Relaxed structures: P63/mmc Mg(10-10) on Pbcn W2C(111)

6 cells of Mg(10-10) on 2 of W2C(111), with [2-423] along [01-1]; the film is strained by +3.0% and −3.5% in the plane and +0.0% along its normal. The learned potential PET-MAD placed the film on the substrate, for up to three pairs of terminations. DFT then relaxed up to 6 Å on each side of the interface, with the rest of the substrate held and the rest of the film rigid, and the same atoms of each slab alone.

The interface (C32Mg60W64), relaxed in r2SCAN+rVV10:
156
Lattice="3.8497 6.9942 0 -10.1666 6.9942 0 0 0 38.4" pbc="T T F"
C -8.217 8.038 7.114
C -1.209 8.038 7.114
W -8.418 10.134 7.185
W -1.41 10.134 7.185
C -6.582 4.691 7.261
C 0.426 4.691 7.261
W -6.154 8.173 7.387
W 0.854 8.173 7.387
W -0.048 0.94 7.77
W -3.207 7.934 7.77
C -1.521 2.454 7.935
C -3.061 5.856 7.92
W -7.98 6.046 7.916
W -0.972 6.046 7.916
C -4.68 9.448 7.935
C -6.219 12.85 7.92
W -5.13 5.849 8.276
W 1.878 5.849 8.276
W -2.982 3.86 8.508
W -6.141 10.854 8.508
W -0.132 3.543 9.022
W -3.29 10.537 9.022
W -8.007 8.659 9.332
W -0.999 8.659 9.332
W -1.965 1.383 9.888
W -5.124 8.377 9.888
W -2.925 6.45 10.116
W -6.083 13.444 10.116
C -3.408 2.844 10.323
C -5.007 6.293 10.32
C 2.001 6.293 10.32
C -6.566 9.838 10.323
W -7.102 6.162 10.524
W -0.094 6.162 10.524
W -4.833 4.263 10.887
W 2.175 4.263 10.887
C 0.086 4.136 11.081
C -8.505 7.63 11.117
C -1.497 7.63 11.117
C -3.073 11.13 11.081
W -1.999 4.026 11.322
W -5.158 11.02 11.322
W 0.198 2.099 11.569
W -2.96 9.093 11.569
W -7.052 8.771 12.108
W -0.044 8.771 12.108
W -4.891 6.916 12.345
W 2.117 6.916 12.345
W -8.987 6.605 12.88
W -1.985 6.607 12.878
W 0.21 4.674 13.122
W -2.951 11.671 13.123
C -0.275 1.057 13.347
C -1.87 4.55 13.342
C -3.441 8.054 13.347
C -5.028 11.545 13.352
W -3.962 4.429 13.546
W -7.116 11.416 13.548
W -1.685 2.524 13.88
W -4.847 9.526 13.901
C -5.39 5.902 14.111
C 1.624 5.897 14.108
C -6.943 9.398 14.144
C 0.06 9.396 14.128
W 1.131 2.246 14.371
W -2.034 9.242 14.366
W -6.851 7.333 14.622
W 0.16 7.328 14.604
W -3.911 6.998 15.125
W 3.114 6.981 15.119
W -1.739 5.194 15.354
W -4.898 12.184 15.378
W -5.849 4.862 15.872
W 1.174 4.855 15.877
W -3.606 2.933 16.143
W -6.746 9.944 16.174
C 1.3 2.824 16.443
C -7.301 6.309 16.449
C -0.298 6.298 16.424
C -1.865 9.812 16.437
W -0.831 2.636 16.541
W -3.986 9.64 16.569
W -1.756 7.793 16.835
W -8.755 7.806 16.85
C -2.208 4.152 17.131
C -0.61 0.628 17.177
W 1.182 7.54 17.229
C -3.774 7.637 17.212
C -5.348 11.149 17.185
W -5.833 7.577 17.265
W -3.728 5.512 17.543
W -6.867 12.511 17.593
W -0.671 5.117 18.093
W -3.835 12.164 18.142
W -1.732 10.626 18.35
W 1.433 3.587 18.367
Mg -2.712 2.956 18.913
Mg -5.84 10.106 19.076
Mg -0.409 1.303 19.265
Mg -3.482 8.351 19.339
Mg -0.675 7.71 19.515
Mg -7.719 8.02 19.593
Mg -5.565 6.148 19.847
Mg 1.604 5.985 19.935
Mg -2.753 5.537 20.221
Mg -5.649 12.815 20.441
Mg -0.366 4.036 20.73
Mg -4.576 3.169 21.027
Mg -3.469 11.042 21.033
Mg -7.379 10.385 21.703
Mg 1.163 8.044 22.249
Mg 0.306 1.804 22.417
Mg -1.8 7.046 22.454
Mg -4.78 5.68 22.648
Mg -4.662 8.754 22.9
Mg -7.44 7.148 22.961
Mg -2.292 3.944 23.217
Mg -6.625 13.03 23.316
Mg 0.629 5.067 23.352
Mg -1.676 9.776 23.587
Mg -1.276 1.606 25.18
Mg -6.359 5.103 25.18
Mg -3.382 6.268 25.18
Mg -0.404 7.434 25.18
Mg -8.465 9.765 25.18
Mg -5.487 10.931 25.18
Mg -3.818 3.354 26.087
Mg -0.84 4.52 26.087
Mg 2.138 5.686 26.087
Mg -8.901 6.851 26.087
Mg -5.923 8.017 26.087
Mg -2.946 9.183 26.087
Mg 0.212 2.188 27.936
Mg -4.872 5.685 27.936
Mg -1.894 6.851 27.936
Mg 1.084 8.016 27.936
Mg -6.977 10.348 27.936
Mg -4 11.513 27.936
Mg -2.329 3.933 28.793
Mg 0.649 5.099 28.793
Mg -7.412 7.43 28.793
Mg -4.435 8.596 28.793
Mg -1.457 9.762 28.793
Mg -6.54 13.259 28.793
Mg -1.277 1.599 30.701
Mg -6.361 5.096 30.701
Mg -3.383 6.262 30.701
Mg -0.405 7.428 30.701
Mg -8.466 9.759 30.701
Mg -5.489 10.925 30.701
Mg -3.819 3.348 31.488
Mg -0.841 4.513 31.488
Mg 2.137 5.679 31.488
Mg -8.902 6.845 31.488
Mg -5.924 8.01 31.488
Mg -2.947 9.176 31.488

The strained slab of P63/mmc Mg(10-10) alone (Mg60), relaxed in r2SCAN+rVV10:
60
Lattice="3.8497 6.9942 0 -10.1666 6.9942 0 0 0 25.6" pbc="T T F"
Mg -1.222 1.599 6.888
Mg -6.306 5.096 6.888
Mg -3.328 6.262 6.888
Mg -0.35 7.427 6.888
Mg -8.411 9.759 6.888
Mg -5.434 10.925 6.888
Mg -3.764 3.348 7.664
Mg -0.786 4.513 7.664
Mg 2.192 5.679 7.664
Mg -8.847 6.845 7.664
Mg -5.869 8.01 7.664
Mg -2.892 9.176 7.664
Mg 0.267 2.182 9.597
Mg -4.817 5.679 9.597
Mg -1.839 6.845 9.597
Mg 1.139 8.011 9.597
Mg -6.922 10.342 9.597
Mg -3.945 11.508 9.597
Mg -2.275 3.931 10.473
Mg 0.702 5.097 10.473
Mg -7.359 7.428 10.473
Mg -4.381 8.594 10.473
Mg -1.403 9.76 10.473
Mg -6.487 13.257 10.473
Mg -1.223 1.6 12.346
Mg -6.307 5.097 12.346
Mg -3.329 6.263 12.346
Mg -0.351 7.428 12.346
Mg -8.412 9.76 12.346
Mg -5.435 10.926 12.346
Mg -3.765 3.349 13.253
Mg -0.787 4.514 13.253
Mg 2.19 5.68 13.253
Mg -8.848 6.846 13.253
Mg -5.87 8.011 13.253
Mg -2.893 9.177 13.253
Mg 0.265 2.182 15.102
Mg -4.819 5.679 15.102
Mg -1.841 6.845 15.102
Mg 1.137 8.011 15.102
Mg -6.924 10.342 15.102
Mg -3.947 11.508 15.102
Mg -2.276 3.928 15.959
Mg 0.702 5.093 15.959
Mg -7.36 7.425 15.959
Mg -4.382 8.59 15.959
Mg -1.404 9.756 15.959
Mg -6.488 13.253 15.959
Mg -1.224 1.594 17.867
Mg -6.308 5.091 17.867
Mg -3.33 6.256 17.867
Mg -0.352 7.422 17.867
Mg -8.413 9.754 17.867
Mg -5.436 10.919 17.867
Mg -3.766 3.342 18.653
Mg -0.788 4.508 18.653
Mg 2.189 5.673 18.653
Mg -8.849 6.839 18.653
Mg -5.872 8.005 18.653
Mg -2.894 9.171 18.653

The interface (C32Mg60W64), relaxed in r2SCAN+rVV10:
156
Lattice="3.8497 6.9942 0 -10.1666 6.9942 0 0 0 38.4" pbc="T T F"
W -8.003 8.68 7.035
W -0.995 8.68 7.035
W -5.21 8.332 7.545
W 1.798 8.332 7.545
C -3.38 2.968 7.582
C -4.993 6.231 7.564
C 2.015 6.231 7.564
C -6.539 9.962 7.582
W -2.968 6.448 7.765
W -6.126 13.442 7.765
W -7.012 6.199 8.141
W -0.004 6.199 8.141
W -4.874 4.277 8.335
W 2.134 4.277 8.335
C 0.04 4.157 8.369
C -3.119 11.151 8.369
C -8.521 7.653 8.64
C -1.513 7.653 8.64
W -2.01 4.066 8.708
W -5.168 11.061 8.708
W 0.145 2.177 8.928
W -3.013 9.171 8.928
W -7.033 8.806 9.589
W -0.024 8.806 9.589
W -4.852 6.933 9.784
W 2.156 6.933 9.784
W -8.98 6.616 10.363
W -1.972 6.616 10.363
W -6.769 4.709 10.572
W 0.239 4.709 10.572
C -0.252 1.104 10.774
C -1.85 4.551 10.768
C -3.411 8.098 10.774
C -5.009 11.545 10.768
W -3.942 4.438 10.979
W -7.1 11.433 10.979
W -1.672 2.534 11.34
W -4.831 9.528 11.34
C -5.35 5.897 11.572
C 1.658 5.897 11.572
C -6.924 9.413 11.593
C 0.084 9.413 11.593
W 1.146 2.286 11.784
W -2.012 9.28 11.784
W -6.806 7.349 12.044
W 0.202 7.349 12.044
W -3.893 7.032 12.575
W 3.115 7.032 12.575
W -1.733 5.177 12.812
W -4.891 12.171 12.812
W -5.826 4.873 13.342
W 1.19 4.878 13.338
W -3.627 2.959 13.601
W -6.786 9.956 13.598
C 1.296 2.811 13.806
C -7.281 6.321 13.803
C -0.272 6.326 13.796
C -1.861 9.803 13.816
W -0.789 2.694 14.001
W -3.944 9.69 14.013
W -8.694 7.79 14.376
W -1.688 7.792 14.39
C -0.605 0.67 14.602
C -2.211 4.139 14.611
C -3.764 7.663 14.616
C -5.367 11.14 14.609
W -5.851 7.529 14.804
W 1.158 7.539 14.8
W -3.678 5.581 15.058
W -6.828 12.586 15.06
W -0.728 5.285 15.561
W -3.889 12.284 15.592
W 1.407 3.47 15.819
W -1.756 10.448 15.841
W -2.638 3.14 16.419
W -5.815 10.114 16.393
W -0.444 1.208 16.63
W -3.616 8.189 16.654
C 1.315 8.083 16.838
C -4.149 4.542 16.883
C -5.695 8.075 16.855
C -7.294 11.556 16.864
W -7.777 7.944 16.988
W -0.774 7.98 17.012
W -5.615 6.053 17.323
W 1.387 6.058 17.294
W -2.683 5.83 17.643
C -0.642 5.969 17.65
C 0.955 2.381 17.657
C -7.648 5.975 17.731
C -2.242 9.361 17.735
W -5.847 12.829 17.726
W -0.483 3.852 17.95
W -3.725 10.824 17.897
W -7.772 10.516 18.542
W -4.668 3.541 18.588
Mg -2.257 1.62 18.957
Mg -5.708 8.594 19.051
Mg -9.297 8.111 19.535
Mg -0.682 6.54 19.762
Mg -6.896 5.755 19.985
Mg -4.097 6.329 20.033
Mg 2.47 6.078 20.084
Mg -2.955 9.18 20.131
Mg -2.311 4.132 20.197
Mg -5.523 11.268 20.243
Mg 0.542 3.905 20.746
Mg -0.254 9.097 21.076
Mg -7.298 9.244 21.74
Mg -5.144 4.531 22.29
Mg -0.227 1.147 22.37
Mg -2.142 5.888 22.556
Mg 0.808 6.821 22.563
Mg -4.251 10.397 22.695
Mg -4.844 7.48 23.072
Mg -7.784 6.402 23.187
Mg -6.875 12.09 23.246
Mg -2.597 2.895 23.476
Mg -1.794 8.702 23.523
Mg 0.34 3.972 23.614
Mg -3.688 5.186 25.283
Mg -0.711 6.352 25.283
Mg 2.267 7.518 25.283
Mg -8.771 8.683 25.283
Mg -5.794 9.849 25.283
Mg -2.816 11.015 25.283
Mg -1.147 3.438 26.189
Mg 1.831 4.603 26.189
Mg -6.23 6.935 26.189
Mg -3.252 8.101 26.189
Mg -0.275 9.266 26.189
Mg -5.358 12.763 26.189
Mg -0.095 1.105 28.039
Mg -5.178 4.603 28.039
Mg -2.2 5.768 28.039
Mg 0.777 6.934 28.039
Mg -7.284 9.265 28.039
Mg -4.306 10.431 28.039
Mg -2.636 2.851 28.896
Mg 0.342 4.017 28.896
Mg -7.719 6.348 28.896
Mg -4.741 7.514 28.896
Mg -1.764 8.68 28.896
Mg -6.847 12.177 28.896
Mg -3.689 5.18 30.804
Mg -0.712 6.346 30.804
Mg 2.266 7.511 30.804
Mg -8.773 8.677 30.804
Mg -5.795 9.843 30.804
Mg -2.817 11.008 30.804
Mg -1.148 3.431 31.59
Mg 1.83 4.597 31.59
Mg -6.231 6.928 31.59
Mg -3.253 8.094 31.59
Mg -0.276 9.26 31.59
Mg -5.359 12.757 31.59

The interface (C32Mg60W64), relaxed in r2SCAN+rVV10:
156
Lattice="3.8497 6.9942 0 -10.1666 6.9942 0 0 0 38.4" pbc="T T F"
W -0.106 3.112 6.958
W -3.264 10.106 6.958
W -8.108 8.794 7.242
W -1.1 8.794 7.242
W -1.975 1.453 7.748
W -5.133 8.447 7.748
C -5.014 6.335 7.825
C 1.994 6.335 7.825
C -3.423 2.937 7.887
C -6.581 9.931 7.887
W -2.974 6.47 8.039
W -6.133 13.464 8.039
W -7.021 6.253 8.375
W -0.013 6.253 8.375
W -4.822 4.358 8.555
W 2.186 4.358 8.555
C 0.04 4.203 8.702
C -3.118 11.197 8.702
C -8.5 7.676 8.865
C -1.491 7.676 8.865
W -2.077 4.109 8.969
W -5.236 11.103 8.969
W 0.198 2.153 9.339
W -2.96 9.147 9.339
W -7.039 8.808 9.86
W -0.031 8.808 9.86
W -4.872 6.945 10.056
W 2.136 6.945 10.056
W -8.967 6.62 10.621
W -1.958 6.62 10.621
W -6.764 4.713 10.799
W 0.244 4.713 10.799
C -1.845 4.555 11.041
C -5.003 11.55 11.041
C -0.266 1.069 11.1
C -3.424 8.063 11.1
W -3.94 4.44 11.253
W -7.099 11.434 11.253
W -1.673 2.544 11.614
W -4.832 9.538 11.614
C -5.357 5.894 11.833
C 1.651 5.894 11.833
C -6.921 9.408 11.86
C 0.088 9.408 11.86
W 1.158 2.277 12.076
W -2 9.271 12.076
W -6.816 7.338 12.319
W 0.192 7.338 12.319
W -3.893 7.032 12.851
W 3.115 7.032 12.851
W -1.72 5.176 13.089
W -4.873 12.161 13.1
W -5.839 4.868 13.593
W 1.171 4.862 13.593
W -3.622 2.948 13.878
W -6.774 9.941 13.877
C 1.304 2.81 14.097
C -7.273 6.32 14.09
C -0.267 6.325 14.075
C -1.854 9.81 14.105
W -0.788 2.689 14.297
W -3.935 9.684 14.29
W -8.695 7.776 14.663
W -1.684 7.791 14.681
C -0.614 0.652 14.884
C -2.202 4.123 14.87
C -3.764 7.655 14.882
C -5.342 11.123 14.891
W -5.842 7.541 15.07
W 1.154 7.547 15.069
W -3.661 5.562 15.312
W -6.817 12.541 15.319
W -0.731 5.287 15.832
W -3.87 12.294 15.89
W 1.467 3.465 16.102
W -1.701 10.491 16.113
W -2.632 3.118 16.685
W -5.774 10.147 16.707
W -0.479 1.125 16.918
W -3.618 8.18 16.911
C -4.1 4.573 17.152
W -7.788 7.934 17.229
C -5.703 8.089 17.152
C 1.302 8.092 17.204
C -7.271 11.536 17.174
W -0.784 7.959 17.317
W 1.401 6.025 17.482
W -5.565 6.063 17.587
C 0.969 2.347 17.929
W -2.665 5.862 17.902
C -0.61 5.903 17.915
C -2.18 9.425 17.922
C -7.604 5.953 18.023
W -5.831 12.804 17.966
W -0.491 3.754 18.128
W -3.661 10.802 18.223
Mg -4.489 3.653 19.073
Mg -7.932 10.739 19.189
Mg -5.526 8.632 19.388
Mg -8.947 8.02 19.786
Mg -2.45 8.544 19.891
Mg 2.504 6.773 19.966
Mg -0.623 5.934 20.097
Mg -6.742 5.798 20.289
Mg -3.868 6.174 20.527
Mg -5.505 11.603 20.684
Mg -0.729 2.963 20.888
Mg 0.429 8.608 20.854
Mg -7.09 8.491 22.218
Mg -5.021 3.767 22.306
Mg -4.113 9.487 22.367
Mg 0.135 0.261 22.571
Mg 1.019 6.03 22.612
Mg -2.068 4.886 22.724
Mg -1.575 7.832 23.258
Mg -7.564 5.471 23.395
Mg -4.634 6.635 23.47
Mg -6.635 11.294 23.494
Mg -2.374 1.997 23.582
Mg 0.609 3.138 23.577
Mg -3.494 4.31 25.346
Mg -0.516 5.476 25.346
Mg 2.462 6.642 25.346
Mg -8.577 7.808 25.346
Mg -5.599 8.973 25.346
Mg -2.622 10.139 25.346
Mg -0.952 2.562 26.253
Mg 2.026 3.728 26.253
Mg -6.035 6.059 26.253
Mg -3.058 7.225 26.253
Mg -0.08 8.39 26.253
Mg -5.163 11.887 26.253
Mg 0.1 0.23 28.102
Mg -4.983 3.727 28.102
Mg -2.006 4.892 28.102
Mg 0.972 6.058 28.102
Mg -7.089 8.389 28.102
Mg -4.111 9.555 28.102
Mg -2.441 1.975 28.959
Mg 0.537 3.141 28.959
Mg -7.524 5.472 28.959
Mg -4.547 6.638 28.959
Mg -1.569 7.804 28.959
Mg -6.652 11.301 28.959
Mg -3.495 4.304 30.868
Mg -0.517 5.47 30.868
Mg 2.461 6.635 30.868
Mg -8.578 7.801 30.868
Mg -5.601 8.967 30.868
Mg -2.623 10.133 30.868
Mg -0.953 2.555 31.654
Mg 2.025 3.721 31.654
Mg -6.036 6.052 31.654
Mg -3.059 7.218 31.654
Mg -0.081 8.384 31.654
Mg -5.164 11.881 31.654
